Relaxed structures from a DFT study of one Cu atom on free-standing graphene with a four-atom hole (one C and its three neighbours)

They can include metastable forms and reference structures, such as a clean host or a free molecule. Learned potentials proposed many of the starting structures, and made any amorphous part.

A slab (C68Cu), relaxed in r2SCAN+rVV10:
69
Lattice="14.7285 0 0 -7.3642 12.7552 0 0 0 14" pbc="T T F"
Cu -0.021 0.713 0.036
C 2.359 1.229 0.022
C 12.342 1.259 0.006
C 4.889 1.373 0.014
C 7.359 1.398 0.006
C 9.826 1.382 0.003
C 3.634 2.024 0.02
C 11.074 2.043 0.002
C 1.241 2.066 0.03
C 6.122 2.106 0.01
C 8.591 2.111 0.002
C 13.472 2.084 0.011
C -1.223 3.477 0.016
C 1.216 3.468 0.033
C 3.66 3.471 0.027
C 6.132 3.535 0.014
C 8.586 3.538 0.002
C 11.057 3.486 0.002
C 0 4.202 0.028
C 2.45 4.2 0.034
C 4.899 4.23 0.024
C 9.818 4.239 0.002
C 12.269 4.209 0.009
C 7.359 4.264 0.009
C -2.464 5.639 0.013
C 0.002 5.612 0.031
C 2.463 5.634 0.037
C 4.92 5.677 0.029
C 7.362 5.706 0.013
C 9.805 5.683 0.005
C -1.229 6.333 0.023
C 1.231 6.333 0.038
C 3.691 6.373 0.036
C 6.149 6.438 0.023
C 8.576 6.442 0.009
C 11.036 6.376 0.009
C -1.221 7.75 0.024
C -3.693 7.807 0.012
C 1.229 7.751 0.038
C 3.698 7.805 0.038
C 6.168 7.91 0.025
C 8.566 7.907 0.012
C -2.444 8.468 0.017
C 0.004 8.462 0.031
C 2.452 8.47 0.039
C -4.919 8.57 0.012
C 4.924 8.568 0.033
C 7.369 8.72 0.019
C -2.425 9.879 0.015
C 0.006 9.883 0.025
C 2.438 9.886 0.033
C -4.893 9.999 0.013
C 4.906 9.999 0.03
C 7.377 10.33 0.018
C -3.623 10.584 0.013
C -1.211 10.596 0.017
C 1.218 10.6 0.025
C 3.637 10.592 0.029
C 6.015 10.914 0.021
C -5.975 10.958 0.016
C -3.694 11.979 0.013
C -1.231 12.016 0.012
C 1.228 12.019 0.015
C 3.693 11.994 0.018
C -5.023 12.47 0.017
C 4.988 12.53 0.012
C -2.472 12.715 0.012
C -0.003 12.733 0.01
C 2.462 12.724 0.011

A slab (C68Cu), relaxed in r2SCAN+rVV10:
69
Lattice="14.7285 0 0 -7.3642 12.7552 0 0 0 14" pbc="T T F"
C 7.35 0.003 7.009
C 9.844 0.019 7.002
C 12.286 0.04 6.996
C 2.097 1.195 6.986
C 4.79 1.377 6.991
C 7.336 1.416 6.992
C 9.864 1.43 6.987
C 12.435 1.43 6.984
C 3.488 2.007 6.985
C 0.911 2.083 6.986
C 6.064 2.101 6.986
C 8.593 2.127 6.983
C 11.122 2.137 6.98
C -1.003 2.164 6.983
C 1.149 3.501 6.992
C 3.588 3.452 6.984
C 6.094 3.52 6.977
C 8.584 3.544 6.974
C 11.071 3.548 6.978
C -1.186 3.553 6.988
C 2.397 4.201 6.991
C 4.854 4.204 6.979
C 7.341 4.243 6.972
C -2.434 4.254 6.986
C 0 4.303 6.996
C 9.822 4.253 6.974
C 2.444 5.644 7
C 4.898 5.649 6.981
C -2.44 5.676 6.996
C 0.012 5.694 7.008
C 7.359 5.671 6.97
C 9.823 5.676 6.977
C -3.674 6.385 6.991
C -1.216 6.394 7.011
C 1.245 6.39 7.013
C 3.681 6.366 6.994
C 6.141 6.39 6.975
C 8.592 6.393 6.973
C -3.667 7.807 7.002
C -1.202 7.802 7.024
C 1.257 7.809 7.023
C 3.706 7.799 7.002
C 6.178 7.843 6.979
C 8.61 7.827 6.978
C -4.893 8.531 6.992
C -2.428 8.499 7.019
C 0.028 8.514 7.03
C 2.486 8.516 7.017
C 4.943 8.527 6.993
C 7.419 8.589 6.976
C -2.414 9.909 7.023
C 0.033 9.931 7.03
C 2.496 9.941 7.019
C -4.867 9.958 6.998
C 4.959 9.962 6.998
C 7.469 10.091 6.981
C -3.623 10.595 7.012
C -1.201 10.632 7.027
C 1.256 10.646 7.024
C 3.715 10.648 7.009
C 6.186 10.641 6.99
C -5.957 10.862 6.985
C -3.751 11.987 7.005
C -1.253 12.044 7.017
C 1.239 12.064 7.013
C 3.732 12.07 7.004
C -5.123 12.445 6.991
Cu 6.727 12.41 7.019
C -2.527 12.724 7.006
